Relaxed point defects in Pb3Pd5 (Pmma)

Each is one defect in a periodic cell, named by the atoms that it adds and removes. Nearby atoms may have rearranged, and its site needn't be the most stable one. Unless it was free, the lattice is the bulk crystal's, which may come from another functional.

One Pd vacancy (Pb24Pd39), relaxed in r2SCAN:
63
Lattice="-5.757 0 7.835 0 0 15.6699 0 13.4787 31.3398" pbc="T T T"
Pd -0.013 0.004 0.027
Pb -1.448 0.021 5.343
Pd -2.865 0.004 7.862
Pb -1.384 2.243 8.966
Pd -0.002 2.121 11.641
Pd -2.887 2.131 11.772
Pd -4.318 0.002 13.133
Pb -1.431 0.021 13.178
Pb -1.413 4.026 13.308
Pb -4.318 2.383 14.464
Pd -5.734 0.071 15.674
Pd -2.902 0.071 15.674
Pd -2.876 4.47 15.714
Pd -0.006 4.508 15.8
Pb -1.495 2.243 16.801
Pb -4.318 4.305 18.208
Pd -1.397 4.446 18.452
Pd -2.876 2.121 19.476
Pd -0.012 6.823 19.533
Pd -4.318 4.189 20.93
Pd -4.318 0.138 20.996
Pb -1.466 4.026 21.143
Pd -1.42 6.626 22.048
Pb -4.318 6.643 22.12
Pb -4.318 2.253 22.805
Pd -0.003 4.47 23.549
Pd -2.872 4.508 23.635
Pb -1.423 6.771 24.835
Pd -4.318 6.757 24.877
Pd -1.425 9.221 26.094
Pb -4.318 4.38 26.34
Pd -1.482 4.446 26.287
Pd -5.749 2.131 27.442
Pd -2.867 6.823 27.368
Pd -4.318 8.998 28.714
Pb -1.441 9.178 28.824
Pb -4.318 6.457 29.82
Pd -1.458 6.626 29.883
Pd -5.749 8.936 31.291
Pd -2.886 8.936 31.291
Pb -1.452 11.235 32.146
Pd -4.318 6.772 32.636
Pb -1.455 6.771 32.67
Pb -4.318 9.3 33.789
Pd -1.453 9.221 33.929
Pd -1.44 13.351 33.896
Pd -5.747 6.747 35.224
Pd -2.888 6.747 35.224
Pd -5.749 11.333 35.373
Pd -2.887 11.333 35.373
Pd -0.001 11.302 35.353
Pd -4.318 9.039 36.506
Pb -1.437 9.178 36.658
Pb -4.318 11.249 38.116
Pd -5.753 8.933 39.132
Pd -2.882 8.933 39.132
Pb -1.427 11.235 39.981
Pb -4.318 9.316 41.642
Pb -4.318 13.415 41.708
Pd -1.438 13.351 41.731
Pd -2.878 11.302 43.188
Pb -4.318 11.226 45.984
Pb -4.318 13.41 49.525
